Relaxed structures from a DFT study of Nb on Ir's site at the 1/2⟨110⟩ edge dislocation in Ir (Fm-3m)

They can include metastable forms and reference structures, such as a clean host or a free molecule. Learned potentials proposed many of the starting structures, and made any amorphous part.

The defect in the dipole's cell (Ir743Nb), relaxed in PBEsol with the first 502 atoms held:
744
Lattice="42.242 0 0 0.0701 26.5451 2.3458 0 0 9.383" pbc="T T T"
Ir 19.674 1.133 0.743
Ir 2.668 1.22 0.73
Ir 16.853 1.278 0.72
Ir 5.489 1.352 0.706
Ir 8.315 1.439 0.677
Ir 11.181 1.449 0.669
Ir 14.026 1.4 0.69
Ir 28.224 7.383 0.734
Ir 30.926 7.353 0.733
Ir 33.63 7.372 0.733
Ir 36.332 7.435 0.734
Ir 25.526 7.457 0.736
Ir 39.026 7.532 0.736
Ir 22.84 7.565 0.741
Ir 41.702 7.654 0.747
Ir 33.708 0.748 0.805
Ir 36.507 0.834 0.788
Ir 39.303 0.955 0.769
Ir 42.103 1.085 0.75
Ir 20.177 7.7 0.76
Ir 2.107 7.796 0.775
Ir 17.555 7.863 0.803
Ir 4.707 7.96 0.83
Ir 7.276 8.044 0.896
Ir 9.841 8.022 0.949
Ir 12.414 8.031 0.931
Ir 14.977 8.009 0.867
Ir 6.8 3.602 1.431
Ir 9.733 3.622 1.377
Ir 12.665 3.618 1.392
Ir 26.747 3.003 1.547
Ir 23.969 3.109 1.533
Ir 37.836 3.08 1.538
Ir 21.181 3.238 1.515
Ir 40.616 3.198 1.523
Ir 1.162 3.329 1.503
Ir 18.383 3.382 1.49
Ir 3.962 3.468 1.474
Ir 15.565 3.534 1.456
Ir 34.949 9.616 1.505
Ir 37.622 9.698 1.511
Ir 40.283 9.813 1.522
Ir 0.686 9.95 1.541
Ir 40.096 16.521 1.542
Ir 29.52 2.937 1.554
Ir 32.292 2.931 1.555
Ir 35.063 2.984 1.55
Ir 18.97 10.005 1.554
Ir 3.313 10.1 1.57
Ir 5.931 10.223 1.606
Ir 13.737 10.248 1.623
Ir 16.351 10.158 1.589
Ir 8.541 10.271 1.633
Ir 11.137 10.272 1.638
Ir 0.492 16.664 1.564
Ir 3.149 16.787 1.577
Ir 5.818 16.881 1.584
Ir 8.494 16.936 1.588
Ir 11.169 16.945 1.59
Ir 13.844 16.908 1.586
Ir 8.284 5.759 2.011
Ir 11.192 5.761 1.983
Ir 14.15 5.728 2.069
Ir 17.116 5.632 2.23
Ir 5.264 5.703 2.182
Ir 30.916 5.138 2.314
Ir 25.435 5.249 2.306
Ir 28.178 5.171 2.312
Ir 33.652 5.159 2.313
Ir 36.393 5.227 2.308
Ir 39.138 5.327 2.3
Ir 22.684 5.359 2.296
Ir 41.892 5.447 2.288
Ir 19.923 5.49 2.277
Ir 2.424 5.579 2.26
Ir 36.253 11.873 2.282
Ir 38.904 11.98 2.296
Ir 41.544 12.115 2.315
Ir 1.937 12.261 2.339
Ir 38.68 18.671 2.3
Ir 41.312 18.822 2.337
Ir 40.864 25.39 2.347
Ir 1.424 25.523 2.329
Ir 4.221 25.648 2.309
Ir 18.241 25.573 2.321
Ir 7.017 25.749 2.291
Ir 15.44 25.696 2.301
Ir 9.823 25.798 2.282
Ir 12.638 25.779 2.285
Ir 17.726 12.317 2.352
Ir 4.569 12.395 2.368
Ir 15.094 12.433 2.383
Ir 7.204 12.476 2.398
Ir 9.835 12.503 2.415
Ir 12.462 12.49 2.409
Ir 1.739 18.95 2.353
Ir 4.428 19.056 2.357
Ir 7.128 19.131 2.358
Ir 15.235 19.091 2.356
Ir 9.832 19.166 2.358
Ir 12.534 19.152 2.358
Ir 38.052 25.254 2.368
Ir 6.901 1.404 3.036
Ir 12.611 1.437 3.022
Ir 9.741 1.451 3.015
Ir 35.109 0.785 3.143
Ir 37.904 0.892 3.124
Ir 40.702 1.019 3.105
Ir 1.263 1.153 3.086
Ir 18.266 1.205 3.077
Ir 4.078 1.289 3.065
Ir 15.44 1.345 3.052
Ir 26.874 7.415 3.08
Ir 29.575 7.362 3.079
Ir 32.278 7.357 3.079
Ir 34.981 7.399 3.079
Ir 24.181 7.507 3.083
Ir 37.68 7.48 3.08
Ir 21.505 7.63 3.094
Ir 40.367 7.59 3.086
Ir 0.788 7.722 3.104
Ir 18.86 7.777 3.123
Ir 3.413 7.877 3.145
Ir 37.529 14.145 3.074
Ir 40.161 14.284 3.102
Ir 0.554 14.429 3.126
Ir 3.196 14.561 3.144
Ir 16.465 14.604 3.149
Ir 0.226 21.094 3.146
Ir 2.979 21.211 3.135
Ir 5.723 21.307 3.128
Ir 13.938 21.339 3.125
Ir 8.463 21.368 3.123
Ir 11.2 21.38 3.123
Ir 16.264 7.949 3.179
Ir 5.994 8.019 3.209
Ir 13.695 8.034 3.247
Ir 5.849 14.661 3.157
Ir 8.505 14.715 3.168
Ir 11.159 14.723 3.171
Ir 13.813 14.687 3.163
Ir 39.701 20.963 3.17
Ir 8.557 8.041 3.273
Ir 11.129 8.018 3.297
Ir 8.262 3.624 3.741
Ir 11.193 3.619 3.722
Ir 19.783 3.308 3.849
Ir 2.56 3.398 3.836
Ir 5.374 3.54 3.803
Ir 16.979 3.456 3.82
Ir 14.134 3.597 3.773
Ir 33.611 9.59 3.849
Ir 30.906 2.926 3.9
Ir 28.134 2.964 3.897
Ir 33.677 2.951 3.899
Ir 36.449 3.028 3.89
Ir 25.36 3.052 3.886
Ir 39.225 3.137 3.877
Ir 22.576 3.172 3.871
Ir 42.009 3.262 3.859
Ir 36.286 9.652 3.853
Ir 38.954 9.752 3.861
Ir 20.285 9.927 3.886
Ir 41.608 9.879 3.876
Ir 2.001 10.024 3.9
Ir 17.659 10.085 3.916
Ir 4.623 10.17 3.934
Ir 38.783 16.446 3.872
Ir 41.413 16.594 3.9
Ir 1.818 16.728 3.917
Ir 4.482 16.838 3.927
Ir 7.156 16.914 3.933
Ir 9.832 16.946 3.935
Ir 12.507 16.933 3.934
Ir 15.18 16.873 3.929
Ir 40.962 23.214 3.93
Ir 1.507 23.342 3.911
Ir 4.286 23.459 3.897
Ir 7.058 23.548 3.886
Ir 15.374 23.501 3.892
Ir 9.83 23.593 3.882
Ir 12.601 23.575 3.884
Ir 15.043 10.213 3.953
Ir 7.238 10.257 3.968
Ir 9.84 10.274 3.984
Ir 12.435 10.265 3.979
Ir 38.165 23.075 3.957
Ir 9.744 5.763 4.33
Ir 6.777 5.737 4.43
Ir 12.648 5.752 4.35
Ir 15.676 5.691 4.517
Ir 24.061 5.301 4.647
Ir 37.765 5.274 4.65
Ir 21.305 5.423 4.634
Ir 40.514 5.385 4.641
Ir 1.031 5.513 4.623
Ir 3.833 5.646 4.58
Ir 18.526 5.561 4.604
Ir 37.58 11.921 4.634
Ir 5.619 25.703 4.646
Ir 14.04 25.745 4.637
Ir 8.418 25.781 4.63
Ir 11.232 25.798 4.628
Ir 29.547 5.148 4.66
Ir 32.284 5.142 4.66
Ir 26.807 5.205 4.655
Ir 35.022 5.188 4.657
Ir 40.225 12.045 4.651
Ir 0.62 12.187 4.672
Ir 3.253 12.332 4.699
Ir 5.886 12.443 4.729
Ir 16.41 12.382 4.713
Ir 13.778 12.468 4.744
Ir 39.99 18.75 4.668
Ir 0.401 18.888 4.692
Ir 3.081 19.006 4.701
Ir 5.777 19.098 4.703
Ir 13.885 19.127 4.703
Ir 8.48 19.154 4.704
Ir 11.183 19.165 4.704
Ir 36.641 25.188 4.726
Ir 39.46 25.323 4.703
Ir 42.266 25.457 4.684
Ir 2.823 25.587 4.665
Ir 16.84 25.638 4.656
Ir 8.52 12.495 4.755
Ir 11.148 12.501 4.761
Ir 19.675 1.132 5.434
Ir 42.103 1.085 5.442
Ir 2.668 1.22 5.422
Ir 16.853 1.279 5.411
Ir 5.489 1.353 5.398
Ir 8.315 1.439 5.369
Ir 11.181 1.449 5.36
Ir 14.027 1.4 5.381
Ir 28.224 7.383 5.425
Ir 30.926 7.353 5.424
Ir 33.63 7.372 5.425
Ir 36.332 7.435 5.425
Ir 25.526 7.457 5.427
Ir 39.026 7.532 5.428
Ir 22.84 7.565 5.433
Ir 41.702 7.653 5.439
Ir 38.845 14.211 5.434
Ir 33.708 0.748 5.496
Ir 36.507 0.834 5.479
Ir 39.303 0.955 5.46
Ir 20.177 7.7 5.451
Ir 2.107 7.796 5.467
Ir 17.555 7.863 5.494
Ir 4.706 7.96 5.521
Ir 41.478 14.357 5.46
Ir 1.874 14.498 5.481
Ir 4.521 14.617 5.497
Ir 7.177 14.694 5.509
Ir 9.832 14.725 5.517
Ir 12.485 14.711 5.514
Ir 15.139 14.652 5.502
Ir 38.296 20.897 5.538
Ir 41.089 21.03 5.501
Ir 1.604 21.155 5.486
Ir 4.352 21.263 5.477
Ir 7.094 21.343 5.471
Ir 15.309 21.3 5.474
Ir 9.832 21.38 5.468
Ir 12.568 21.366 5.469
Ir 7.276 8.044 5.588
Ir 9.841 8.022 5.641
Ir 12.414 8.031 5.622
Ir 14.977 8.009 5.559
Ir 15.564 3.534 6.148
Ir 6.8 3.602 6.122
Ir 9.733 3.622 6.068
Ir 12.665 3.618 6.084
Ir 29.52 2.937 6.245
Ir 32.292 2.931 6.246
Ir 26.747 3.003 6.238
Ir 35.063 2.984 6.241
Ir 23.969 3.109 6.225
Ir 37.836 3.08 6.229
Ir 21.181 3.238 6.207
Ir 40.616 3.198 6.214
Ir 1.162 3.329 6.194
Ir 18.384 3.381 6.181
Ir 3.962 3.468 6.166
Ir 34.949 9.616 6.197
Ir 37.622 9.698 6.203
Ir 40.283 9.813 6.213
Ir 0.686 9.95 6.232
Ir 18.97 10.005 6.245
Ir 40.096 16.521 6.234
Ir 2.897 23.403 6.249
Ir 16.763 23.449 6.244
Ir 5.673 23.508 6.236
Ir 13.988 23.544 6.232
Ir 8.444 23.577 6.229
Ir 11.215 23.592 6.228
Ir 3.313 10.1 6.262
Ir 5.931 10.223 6.298
Ir 13.737 10.248 6.314
Ir 16.351 10.158 6.28
Ir 8.541 10.271 6.324
Ir 11.137 10.272 6.33
Ir 0.492 16.664 6.256
Ir 3.149 16.787 6.269
Ir 5.818 16.881 6.276
Ir 8.494 16.936 6.28
Ir 11.169 16.945 6.281
Ir 13.844 16.908 6.277
Ir 39.565 23.145 6.288
Ir 0.115 23.28 6.266
Ir 8.284 5.759 6.702
Ir 11.192 5.761 6.675
Ir 14.15 5.728 6.76
Ir 17.116 5.632 6.922
Ir 5.264 5.703 6.873
Ir 30.916 5.138 7.006
Ir 25.435 5.249 6.998
Ir 28.178 5.17 7.004
Ir 33.652 5.159 7.005
Ir 36.393 5.227 7
Ir 39.138 5.327 6.992
Ir 22.684 5.359 6.987
Ir 41.892 5.447 6.98
Ir 19.923 5.49 6.968
Ir 2.424 5.579 6.952
Ir 36.253 11.873 6.973
Ir 38.904 11.98 6.988
Ir 41.544 12.115 7.006
Ir 1.936 12.261 7.031
Ir 17.726 12.317 7.043
Ir 38.68 18.671 6.992
Ir 41.312 18.822 7.029
Ir 1.739 18.95 7.044
Ir 4.428 19.056 7.048
Ir 7.128 19.131 7.049
Ir 15.235 19.091 7.048
Ir 9.832 19.166 7.05
Ir 12.534 19.152 7.049
Ir 40.864 25.39 7.039
Ir 1.424 25.523 7.02
Ir 4.221 25.648 7.001
Ir 18.241 25.573 7.013
Ir 7.017 25.749 6.983
Ir 15.441 25.696 6.992
Ir 9.823 25.798 6.973
Ir 12.638 25.779 6.977
Ir 4.569 12.395 7.059
Ir 15.094 12.433 7.075
Ir 7.204 12.476 7.089
Ir 9.835 12.503 7.106
Ir 12.462 12.49 7.101
Ir 38.052 25.254 7.06
Ir 15.44 1.345 7.743
Ir 6.901 1.405 7.728
Ir 12.611 1.437 7.714
Ir 9.741 1.451 7.706
Ir 35.109 0.785 7.834
Ir 37.904 0.892 7.816
Ir 40.702 1.019 7.797
Ir 1.264 1.153 7.778
Ir 18.266 1.205 7.769
Ir 4.078 1.289 7.756
Ir 26.874 7.415 7.772
Ir 29.575 7.362 7.77
Ir 32.278 7.357 7.77
Ir 34.981 7.399 7.771
Ir 24.181 7.507 7.775
Ir 37.68 7.48 7.772
Ir 21.505 7.63 7.786
Ir 40.367 7.59 7.777
Ir 0.788 7.722 7.796
Ir 18.86 7.777 7.815
Ir 3.413 7.877 7.837
Ir 37.529 14.145 7.766
Ir 40.161 14.284 7.794
Ir 0.554 14.429 7.817
Ir 3.196 14.561 7.835
Ir 16.465 14.604 7.841
Ir 5.849 14.661 7.849
Ir 0.226 21.094 7.838
Ir 2.979 21.211 7.827
Ir 5.723 21.307 7.819
Ir 13.938 21.339 7.817
Ir 8.463 21.368 7.815
Ir 11.2 21.38 7.814
Ir 16.264 7.949 7.87
Ir 5.994 8.019 7.9
Ir 13.695 8.034 7.938
Ir 8.505 14.715 7.86
Ir 11.159 14.723 7.863
Ir 13.813 14.687 7.855
Ir 39.701 20.963 7.862
Ir 8.558 8.041 7.964
Ir 11.129 8.018 7.988
Ir 8.262 3.625 8.433
Ir 11.194 3.619 8.413
Ir 19.783 3.308 8.541
Ir 2.56 3.398 8.527
Ir 5.374 3.54 8.494
Ir 16.979 3.456 8.511
Ir 14.134 3.597 8.465
Ir 33.611 9.59 8.54
Ir 36.286 9.652 8.545
Ir 30.906 2.926 8.592
Ir 28.134 2.964 8.589
Ir 33.677 2.951 8.591
Ir 36.449 3.028 8.582
Ir 25.359 3.052 8.578
Ir 39.225 3.137 8.568
Ir 22.576 3.172 8.562
Ir 42.009 3.262 8.551
Ir 38.954 9.752 8.553
Ir 20.285 9.927 8.577
Ir 41.608 9.879 8.567
Ir 2.001 10.024 8.591
Ir 17.659 10.085 8.608
Ir 4.623 10.17 8.625
Ir 15.043 10.213 8.644
Ir 38.783 16.446 8.564
Ir 41.413 16.594 8.592
Ir 1.818 16.728 8.609
Ir 4.482 16.838 8.619
Ir 7.156 16.914 8.624
Ir 9.832 16.946 8.627
Ir 12.507 16.933 8.625
Ir 15.18 16.873 8.62
Ir 38.165 23.075 8.649
Ir 40.962 23.214 8.622
Ir 1.507 23.342 8.603
Ir 4.286 23.459 8.588
Ir 7.058 23.548 8.577
Ir 15.374 23.501 8.583
Ir 9.83 23.593 8.574
Ir 12.601 23.575 8.575
Ir 7.238 10.257 8.659
Ir 9.84 10.274 8.675
Ir 12.435 10.265 8.671
Ir 9.744 5.764 9.022
Ir 12.648 5.752 9.041
Ir 6.776 5.737 9.122
Ir 15.676 5.691 9.209
Ir 26.807 5.205 9.347
Ir 35.022 5.188 9.348
Ir 24.061 5.301 9.339
Ir 37.765 5.274 9.342
Ir 21.305 5.423 9.326
Ir 40.515 5.385 9.332
Ir 1.031 5.513 9.315
Ir 3.833 5.646 9.271
Ir 18.526 5.561 9.295
Ir 37.58 11.921 9.326
Ir 40.225 12.045 9.342
Ir 16.84 25.638 9.348
Ir 5.619 25.703 9.337
Ir 14.04 25.745 9.329
Ir 8.418 25.781 9.322
Ir 11.232 25.798 9.319
Ir 29.547 5.148 9.351
Ir 32.284 5.142 9.352
Ir 0.62 12.187 9.363
Ir 3.253 12.332 9.39
Ir 5.886 12.443 9.421
Ir 16.41 12.382 9.404
Ir 8.52 12.495 9.446
Ir 13.777 12.468 9.436
Ir 39.99 18.75 9.36
Ir 0.401 18.888 9.384
Ir 3.081 19.006 9.393
Ir 5.777 19.098 9.395
Ir 13.885 19.127 9.395
Ir 8.48 19.154 9.395
Ir 11.183 19.165 9.395
Ir 36.641 25.188 9.417
Ir 39.46 25.323 9.395
Ir 42.266 25.457 9.375
Ir 2.823 25.587 9.356
Ir 11.148 12.501 9.452
Ir 38.845 14.211 10.126
Ir 41.478 14.357 10.152
Ir 1.874 14.498 10.172
Ir 4.521 14.617 10.188
Ir 7.177 14.694 10.201
Ir 9.832 14.725 10.209
Ir 12.485 14.711 10.206
Ir 15.139 14.652 10.194
Ir 38.296 20.897 10.23
Ir 41.089 21.03 10.192
Ir 1.604 21.155 10.178
Ir 4.352 21.263 10.168
Ir 7.094 21.343 10.162
Ir 15.309 21.3 10.166
Ir 9.832 21.38 10.16
Ir 12.568 21.366 10.161
Ir 2.897 23.403 10.941
Ir 16.763 23.449 10.936
Ir 5.673 23.508 10.928
Ir 13.988 23.544 10.924
Ir 8.444 23.577 10.92
Ir 11.215 23.592 10.92
Ir 39.565 23.145 10.979
Ir 0.115 23.28 10.957
Ir 30.909 0.733 0.817
Ir 28.087 0.763 0.807
Ir 25.288 0.855 0.79
Ir 22.488 0.987 0.765
Ir 27.039 16.326 1.449
Ir 29.64 16.271 1.44
Ir 32.243 16.255 1.442
Ir 26.925 9.635 1.503
Ir 29.598 9.583 1.5
Ir 32.272 9.578 1.5
Ir 24.258 9.724 1.513
Ir 21.603 9.851 1.528
Ir 34.853 16.273 1.469
Ir 24.424 16.399 1.5
Ir 37.471 16.372 1.507
Ir 21.8 16.559 1.537
Ir 19.164 16.707 1.563
Ir 16.51 16.826 1.578
Ir 30.948 18.515 2.119
Ir 25.784 18.542 2.237
Ir 28.367 18.5 2.153
Ir 33.526 18.477 2.166
Ir 36.093 18.517 2.238
Ir 28.288 11.826 2.265
Ir 30.94 11.8 2.26
Ir 33.595 11.813 2.268
Ir 25.634 11.896 2.279
Ir 22.988 12.012 2.297
Ir 20.353 12.159 2.32
Ir 23.21 18.701 2.296
Ir 20.579 18.862 2.337
Ir 21.054 25.431 2.343
Ir 17.917 18.993 2.351
Ir 26.699 25.141 2.399
Ir 29.558 25.106 2.435
Ir 32.41 25.081 2.425
Ir 35.237 25.133 2.397
Ir 23.876 25.278 2.369
Ir 29.627 14.037 3.017
Ir 32.257 14.024 3.018
Ir 34.891 14.055 3.04
Ir 26.688 0.803 3.145
Ir 23.891 0.916 3.123
Ir 21.084 1.059 3.101
Ir 26.998 14.059 3.05
Ir 24.367 14.174 3.069
Ir 21.736 14.32 3.101
Ir 19.105 14.476 3.129
Ir 19.435 21.138 3.146
Ir 16.682 21.255 3.133
Ir 29.493 0.739 3.158
Ir 32.315 0.735 3.159
Ir 36.881 20.833 3.232
Ir 25.011 20.852 3.243
Ir 22.211 20.999 3.181
Ir 28.127 20.791 3.432
Ir 33.867 20.767 3.409
Ir 30.977 20.763 3.457
Ir 28.261 9.602 3.847
Ir 30.935 9.575 3.844
Ir 25.733 16.339 3.827
Ir 28.343 16.278 3.796
Ir 30.945 16.257 3.786
Ir 33.547 16.255 3.8
Ir 36.162 16.313 3.834
Ir 25.59 9.673 3.853
Ir 22.929 9.784 3.864
Ir 23.112 16.473 3.865
Ir 20.485 16.635 3.899
Ir 17.84 16.771 3.917
Ir 20.949 23.253 3.93
Ir 18.157 23.39 3.907
Ir 26.584 22.938 3.997
Ir 35.339 22.935 3.997
Ir 23.753 23.104 3.968
Ir 29.551 22.932 4.073
Ir 32.426 22.908 4.061
Ir 27.084 18.512 4.527
Ir 29.672 18.517 4.468
Ir 32.245 18.494 4.48
Ir 34.809 18.481 4.546
Ir 29.615 11.806 4.607
Ir 32.267 11.801 4.609
Ir 34.923 11.837 4.62
Ir 24.31 11.946 4.633
Ir 26.961 11.856 4.618
Ir 24.489 18.61 4.61
Ir 37.382 18.586 4.616
Ir 21.668 12.081 4.652
Ir 19.038 12.239 4.68
Ir 21.897 18.784 4.665
Ir 19.252 18.931 4.69
Ir 16.576 19.047 4.699
Ir 25.293 25.201 4.732
Ir 22.46 25.356 4.704
Ir 19.648 25.503 4.678
Ir 28.111 25.107 4.758
Ir 30.984 25.091 4.782
Ir 33.826 25.095 4.759
Ir 28.315 14.048 5.375
Ir 30.943 14.027 5.359
Ir 33.573 14.033 5.373
Ir 25.679 14.117 5.402
Ir 36.21 14.092 5.403
Ir 23.048 14.238 5.429
Ir 30.905 0.73 5.505
Ir 28.09 0.765 5.499
Ir 25.289 0.855 5.479
Ir 22.49 0.986 5.457
Ir 20.42 14.4 5.462
Ir 17.785 14.544 5.485
Ir 20.817 21.069 5.502
Ir 18.059 21.2 5.484
Ir 23.628 20.924 5.557
Ir 26.598 20.81 5.703
Ir 35.392 20.793 5.666
Ir 29.534 20.776 5.792
Ir 32.406 20.758 5.793
Ir 29.646 16.259 6.138
Ir 32.243 16.252 6.138
Ir 26.925 9.636 6.193
Ir 29.598 9.582 6.191
Ir 32.271 9.581 6.192
Ir 24.257 9.724 6.204
Ir 21.605 9.854 6.22
Ir 27.04 16.299 6.154
Ir 34.853 16.273 6.16
Ir 24.419 16.388 6.194
Ir 37.471 16.372 6.199
Ir 21.801 16.555 6.23
Ir 19.164 16.706 6.254
Ir 16.51 16.827 6.269
Ir 25.186 23.004 6.334
Ir 36.759 23.004 6.319
Ir 22.351 23.175 6.291
Ir 19.554 23.325 6.264
Ir 28.051 22.941 6.374
Ir 30.981 22.92 6.419
Ir 33.894 22.904 6.378
Ir 28.369 18.506 6.829
Ir 30.947 18.509 6.809
Ir 25.795 18.514 6.891
Ir 33.526 18.476 6.856
Ir 36.093 18.518 6.928
Ir 28.286 11.824 6.959
Ir 30.939 11.802 6.953
Ir 33.596 11.812 6.96
Ir 25.636 11.894 6.971
Ir 22.988 12.013 6.989
Ir 20.352 12.157 7.011
Ir 23.217 18.697 6.984
Ir 20.583 18.861 7.023
Ir 17.918 18.992 7.041
Ir 21.055 25.429 7.036
Ir 26.704 25.147 7.098
Ir 29.543 25.095 7.118
Ir 32.41 25.083 7.117
Ir 35.236 25.133 7.088
Ir 23.88 25.272 7.058
Ir 29.635 14.018 7.708
Ir 32.259 14.023 7.71
Ir 27 14.087 7.731
Ir 34.893 14.054 7.732
Ir 32.315 0.735 7.849
Ir 26.688 0.803 7.836
Ir 23.89 0.918 7.814
Ir 21.086 1.058 7.791
Ir 24.356 14.148 7.756
Ir 21.732 14.318 7.793
Ir 19.103 14.474 7.819
Ir 19.439 21.138 7.837
Ir 16.686 21.255 7.824
Ir 29.497 0.742 7.851
Ir 36.884 20.833 7.923
Ir 22.212 20.993 7.865
Ir 25.126 20.832 7.986
Ir 28.157 20.81 8.09
Ir 33.873 20.769 8.096
Ir 30.974 20.764 8.153
Ir 28.261 9.604 8.538
Ir 30.935 9.575 8.537
Ir 25.591 9.675 8.545
Ir 25.732 16.338 8.52
Ir 28.333 16.299 8.489
Ir 30.941 16.256 8.477
Ir 33.547 16.252 8.49
Ir 36.161 16.313 8.525
Ir 22.929 9.784 8.557
Ir 23.109 16.465 8.554
Ir 20.483 16.632 8.588
Ir 17.839 16.771 8.609
Ir 23.766 23.084 8.647
Ir 20.953 23.253 8.622
Ir 18.158 23.391 8.599
Ir 26.626 22.949 8.72
Ir 35.341 22.936 8.688
Ir 29.549 22.943 8.763
Ir 32.428 22.909 8.753
Ir 29.653 18.508 9.161
Ir 32.25 18.496 9.176
Ir 34.803 18.48 9.236
Nb 27.051 18.638 9.203
Ir 29.613 11.807 9.301
Ir 32.267 11.8 9.301
Ir 34.923 11.837 9.312
Ir 24.311 11.947 9.328
Ir 26.961 11.865 9.31
Ir 21.668 12.083 9.345
Ir 24.485 18.576 9.318
Ir 37.378 18.587 9.308
Ir 19.038 12.238 9.372
Ir 21.881 18.787 9.354
Ir 19.255 18.931 9.381
Ir 16.58 19.047 9.391
Ir 25.292 25.203 9.418
Ir 22.468 25.351 9.391
Ir 19.648 25.503 9.369
Ir 28.122 25.114 9.458
Ir 30.987 25.095 9.47
Ir 33.827 25.095 9.451
Ir 30.941 14.029 10.052
Ir 33.573 14.034 10.065
Ir 25.684 14.125 10.093
Ir 28.313 14.059 10.063
Ir 36.21 14.092 10.094
Ir 23.051 14.243 10.122
Ir 20.421 14.4 10.153
Ir 17.785 14.544 10.177
Ir 23.604 20.916 10.228
Ir 20.819 21.073 10.198
Ir 18.06 21.2 10.176
Ir 35.394 20.792 10.355
Ir 29.527 20.77 10.483
Ir 32.419 20.761 10.48
Ir 26.641 20.86 10.495
Ir 25.137 23.028 11.011
Ir 36.759 23.004 11.011
Ir 22.349 23.178 10.98
Ir 19.552 23.326 10.955
Ir 30.976 22.915 11.106
Ir 33.898 22.904 11.07
Ir 28.124 22.953 11.095
